Relaxed structures: Cmcm InPO4(011) on F-43m BN(110)

1 cell of InPO4(011) on 6 of BN(110), with [100] along [1-10]; the film is strained by +3.7% and −4.2% in the plane and +1.0% along its normal. The learned potential PET-MAD placed the film on the substrate, for up to three pairs of terminations. DFT then relaxed up to 6 Å on each side of the interface, with the rest of the substrate held and the rest of the film rigid, and the same atoms of each slab alone.

The interface (66 B, 14 In, 66 N, 56 O and 14 P atoms), relaxed in r2SCAN+rVV10:
216
Lattice="5.1061 0 0 0 10.8317 0 0 0 46.08" pbc="T T F"
N 1.276 2.765 6.974
N 3.829 2.765 6.974
N 1.276 6.375 6.974
N 3.829 6.375 6.974
N 1.276 9.986 6.974
N 3.829 9.986 6.974
B 2.553 3.421 7.193
B 5.106 3.421 7.193
B 2.553 7.031 7.193
B 5.106 7.031 7.193
B 2.553 10.642 7.193
B 5.106 10.642 7.193
N 0 0.923 8.214
N 2.553 0.923 8.214
B 1.276 1.801 8.197
B 3.829 1.801 8.197
N 0 4.534 8.214
N 2.553 4.534 8.214
B 1.276 5.412 8.197
B 3.829 5.412 8.197
N 0 8.144 8.214
N 2.553 8.144 8.214
B 1.276 9.022 8.197
B 3.829 9.022 8.197
N 1.276 2.706 9.521
N 3.829 2.706 9.521
B 0 3.607 9.538
B 2.553 3.607 9.538
N 1.276 6.317 9.521
N 3.829 6.317 9.521
B 0 7.217 9.538
B 2.553 7.217 9.538
N 1.276 9.928 9.521
N 3.829 9.928 9.521
B 0 10.828 9.538
B 2.553 10.828 9.538
N 0 0.903 10.79
N 2.553 0.903 10.79
B 1.276 1.805 10.79
B 3.83 1.805 10.79
N 0 4.513 10.79
N 2.553 4.513 10.79
B 1.276 5.416 10.79
B 3.83 5.416 10.79
N 0 8.124 10.79
N 2.553 8.124 10.79
B 1.276 9.026 10.79
B 3.83 9.026 10.79
B 0 0 12.066
B 2.553 0 12.066
N 1.276 2.708 12.066
N 3.83 2.708 12.066
B 0 3.611 12.066
B 2.553 3.611 12.066
N 1.276 6.319 12.066
N 3.83 6.319 12.066
B 0 7.221 12.066
B 2.553 7.221 12.066
N 1.276 9.929 12.066
N 3.83 9.929 12.066
N 0 0.903 13.343
N 2.553 0.903 13.343
B 1.276 1.805 13.343
B 3.83 1.805 13.343
N 0 4.513 13.343
N 2.553 4.513 13.343
B 1.276 5.416 13.343
B 3.83 5.416 13.343
N 0 8.124 13.343
N 2.553 8.124 13.343
B 1.276 9.026 13.343
B 3.83 9.026 13.343
B 0 0 14.62
B 2.553 0 14.62
N 1.276 2.708 14.62
N 3.83 2.708 14.62
B 0 3.611 14.62
B 2.553 3.611 14.62
N 1.276 6.319 14.62
N 3.83 6.319 14.62
B 0 7.221 14.62
B 2.553 7.221 14.62
N 1.276 9.929 14.62
N 3.83 9.929 14.62
N 0 0.903 15.896
N 2.553 0.903 15.896
B 1.276 1.805 15.896
B 3.83 1.805 15.896
N 0 4.513 15.896
N 2.553 4.513 15.896
B 1.276 5.416 15.896
B 3.83 5.416 15.896
N 0 8.124 15.896
N 2.553 8.124 15.896
B 1.276 9.026 15.896
B 3.83 9.026 15.896
N 1.274 6.315 17.148
N 3.828 6.327 17.134
B 0.003 10.8 17.137
N 1.278 2.698 17.176
N 3.832 2.688 17.195
B 0.013 3.608 17.154
B 2.537 3.608 17.154
B 0.003 7.221 17.19
B 2.548 7.221 17.177
N 1.275 9.94 17.208
N 3.83 9.935 17.175
B 2.551 10.817 17.178
B 3.831 1.671 18.305
N 2.558 4.502 18.397
N 5.089 4.51 18.392
B 1.267 5.414 18.445
B 3.814 5.419 18.42
N 0.01 0.964 18.539
N 2.567 0.956 18.536
B 1.294 1.873 18.547
N 0.006 8.118 18.504
N 2.538 8.128 18.484
B 1.276 8.982 18.523
B 3.836 8.981 18.524
B 0.001 10.649 19.527
B 0.013 3.616 19.579
B 2.544 3.608 19.587
N 3.793 6.28 19.587
N 1.255 6.233 19.66
B 2.511 7.04 19.675
B 5.076 6.98 19.728
N 3.881 9.947 19.7
N 1.275 2.869 19.786
N 1.289 10.01 19.827
B 2.651 10.784 19.814
N 3.84 3.262 20.184
O 2.822 0.734 21.077
O 2.529 7.803 21.074
O 4.943 7.536 21.209
P 3.608 7.059 21.925
In 1.008 9.133 21.905
O 3.305 5.599 22.01
In 3.784 3.592 22.295
P 3.326 0.464 22.505
O 4.707 10.625 22.684
O 3.379 1.787 23.236
O 2.237 10.425 23.2
O 3.621 7.614 23.33
O 5.085 4.713 23.62
O 1.026 7.924 23.692
O 0.808 2.417 23.781
O 2.446 4.3 23.902
P 1.05 3.825 24.325
In 0.94 0.542 24.695
In 3.576 5.997 24.725
P 0.981 8.101 25.185
O 0.918 9.55 25.645
O 0.896 4.057 25.804
O 2.218 7.385 25.825
O 4.872 7.355 25.837
O 2.267 1.413 26.226
O 4.755 1.389 26.235
O 3.496 4.696 26.385
O 3.485 10.071 26.402
P 3.506 0.681 26.849
In 0.951 2.777 27.369
In 3.504 8.191 27.369
P 3.503 4.873 27.885
O 3.505 0.929 28.339
O 3.507 6.315 28.334
O 2.267 4.145 28.493
O 4.74 4.145 28.495
O 2.193 9.108 28.849
O 4.822 9.109 28.846
O 0.95 1.491 29.002
O 0.951 6.935 29.012
P 0.953 8.38 29.454
In 0.951 5.059 29.974
In 3.504 10.476 29.974
P 0.95 1.741 30.49
O 0.954 3.183 30.939
O 0.952 8.629 30.944
O 2.187 1.013 31.1
O 4.82 1.012 31.098
O 2.269 5.977 31.451
O 4.746 5.976 31.454
O 3.504 3.803 31.617
O 3.503 9.19 31.607
P 3.506 5.248 32.059
In 3.504 1.927 32.579
In 0.951 7.344 32.579
P 3.503 9.441 33.095
O 3.469 0.049 33.536
O 3.505 5.497 33.549
O 2.25 8.733 33.72
O 4.757 8.738 33.733
O 2.174 2.78 34.053
O 4.821 2.807 34.071
O 0.978 6.059 34.183
O 0.931 0.621 34.263
P 0.942 2.066 34.699
In 3.484 4.157 35.139
In 0.939 9.64 35.302
P 0.943 6.309 35.661
O 0.979 2.295 36.182
O 4.799 5.589 36.237
O 0.94 7.724 36.193
O 2.161 5.566 36.291
O 2.384 10.458 36.656
O 3.571 3.069 36.852
O 4.875 10.356 37.148
O 3.495 8.301 37.513
In 3.52 6.308 37.728
P 3.452 9.86 37.684
In 1.154 1.147 37.93
P 3.623 3.109 38.379
O 4.829 2.341 38.877
O 2.353 2.489 38.949
O 3.708 4.63 38.852
O 3.047 10.366 39.046

The strained slab of Cmcm InPO4(011) alone (14 In, 56 O and 14 P atoms), relaxed in r2SCAN+rVV10:
84
Lattice="5.1061 0 0 0 10.8317 0 0 0 32" pbc="T T F"
O 2.307 7.281 6.926
O 4.745 7.75 6.988
O 3.877 5.338 7.167
P 3.637 6.847 7.534
O 3.707 1.704 7.746
O 2.767 10.19 7.665
In 1.191 8.764 7.869
In 3.926 3.643 8.303
P 3.586 0.331 8.511
O 5.042 10.606 8.793
O 3.546 7.046 9.063
O 0.054 4.833 9.635
O 0.71 2.504 9.705
O 1.025 7.897 9.747
O 2.512 4.291 9.756
O 2.946 0.574 9.873
P 1.104 3.878 10.269
In 0.998 0.588 10.672
In 3.662 6.018 10.789
P 1.049 8.135 11.23
O 1.038 9.586 11.646
O 1.06 4.074 11.755
O 2.297 7.414 11.842
O 4.932 7.408 11.884
O 4.815 1.458 12.243
O 2.311 1.464 12.31
O 3.594 4.72 12.409
O 3.59 10.115 12.456
P 3.576 0.734 12.877
In 1.021 2.83 13.396
In 3.574 8.245 13.397
P 3.574 4.927 13.913
O 3.575 0.983 14.366
O 3.577 6.368 14.361
O 2.337 4.198 14.521
O 4.81 4.199 14.523
O 2.263 9.162 14.877
O 4.892 9.163 14.874
O 1.021 1.544 15.03
O 1.021 6.988 15.04
P 1.023 8.433 15.482
In 1.021 5.112 16.002
In 3.574 10.53 16.002
P 1.02 1.794 16.518
O 1.024 3.236 16.966
O 1.022 8.682 16.971
O 2.257 1.066 17.128
O 4.89 1.066 17.125
O 2.339 6.03 17.479
O 4.816 6.029 17.482
O 3.574 3.856 17.645
O 3.574 9.244 17.635
P 3.576 5.301 18.087
In 3.574 1.98 18.607
In 1.021 7.397 18.607
P 3.574 9.494 19.123
O 3.539 0.103 19.564
O 3.575 5.55 19.577
O 2.32 8.786 19.748
O 4.827 8.791 19.76
O 2.244 2.833 20.081
O 4.892 2.86 20.098
O 1.048 6.112 20.211
O 1.001 0.674 20.291
P 1.012 2.119 20.727
In 3.554 4.21 21.166
In 1.009 9.693 21.329
P 1.014 6.362 21.688
O 1.049 2.349 22.21
O 1.01 7.777 22.22
O 2.231 5.619 22.318
O 4.87 5.642 22.264
O 2.455 10.511 22.683
O 3.642 3.123 22.879
O 4.945 10.409 23.176
O 3.566 8.354 23.54
P 3.522 9.913 23.712
In 3.59 6.361 23.755
In 1.224 1.201 23.958
P 3.693 3.163 24.407
O 4.899 2.394 24.905
O 3.778 4.683 24.879
O 2.423 2.542 24.977
O 3.117 10.419 25.074
